Relaxed point defects in MgO2Li2 (P-3m1)

Each is one defect in a periodic cell, named by the atoms that it adds and removes. Nearby atoms may have rearranged, and its site needn't be the most stable one. Unless it was free, the lattice is the bulk crystal's, which may come from another functional.

One O vacancy (Li32Mg16O31, charge +2), loosely relaxed in r2SCAN:
79
Lattice="7.7003 2.6675 -5.1257 -1.5401 8.0024 -5.1257 7.7003 2.6675 5.1257" pbc="T T T"
Li 6.161 8.883 -8.363
Li 6.157 7.127 -7.046
Li 4.646 9.729 -6.983
Li 7.672 9.735 -6.972
O 4.582 6.246 -6.366
O 3.07 8.901 -6.33
O 6.159 8.865 -6.304
O 9.226 8.884 -6.324
O 10.78 11.573 -6.325
O 7.703 6.177 -6.247
Mg 5.988 5.434 -5.249
Mg 1.535 8.004 -5.162
Mg 3.054 5.361 -5.134
Mg 4.586 8.013 -5.134
Mg 7.699 7.993 -5.141
Mg 6.163 10.627 -5.09
Mg 9.25 10.665 -5.126
O 4.674 4.471 -3.934
O -0.045 7.143 -3.941
O 3.06 7.125 -3.941
O 6.163 7.051 -3.933
O 9.236 7.064 -3.939
O 4.608 9.779 -3.932
O 7.698 9.766 -3.929
O 10.775 9.783 -3.938
O 12.36 12.474 -3.94
Li 3.1 3.583 -3.246
Li 1.523 6.24 -3.248
Li 4.592 6.239 -3.227
Li 10.787 6.226 -3.237
Li 3.057 8.897 -3.248
Li 6.147 8.859 -3.247
Li 9.248 8.88 -3.249
Li 12.306 8.899 -3.24
Li 10.794 11.557 -3.25
Li 5.93 3.416 -3.123
Li 9.485 3.414 -3.123
Li 7.705 6.492 -3.123
Li 3.106 1.776 -1.936
Li 1.541 4.478 -1.93
Li 4.618 4.506 -1.866
Li 3.058 7.125 -1.896
Li 6.106 7.083 -1.866
Li 9.298 7.116 -1.857
Li 12.306 7.109 -1.921
Li 4.593 9.763 -1.93
Li 7.715 9.76 -1.936
Li 10.757 9.793 -1.916
Li 10.805 4.493 -1.845
Li 7.709 4.44 -1.639
O 6.153 8.845 -1.25
O 3.115 3.585 -1.249
O 6.167 3.552 -1.225
O 9.249 3.551 -1.219
O 4.602 6.234 -1.187
O 7.708 6.219 -1.226
O 10.803 6.24 -1.177
O 9.226 8.894 -1.204
O 1.506 0.91 -1.134
O 13.9 6.245 -1.122
Mg 1.713 2.764 -0.135
Mg 6.164 10.469 -0.138
Mg 4.642 2.675 -0.019
Mg 12.327 5.338 -0.017
Mg 3.091 5.365 -0.011
Mg 6.133 5.351 0.038
Mg 9.278 5.351 0.036
Mg 4.6 7.976 -0.011
Mg 7.702 7.978 -0.02
O 3.031 1.801 1.184
O 4.624 4.436 1.193
O 7.707 4.44 1.181
O 10.791 4.454 1.198
O 6.17 7.113 1.194
O 9.234 7.123 1.193
Li 6.174 3.56 1.883
Li 9.238 3.557 1.883
Li 7.704 6.208 1.883
Li 7.702 4.444 3.261
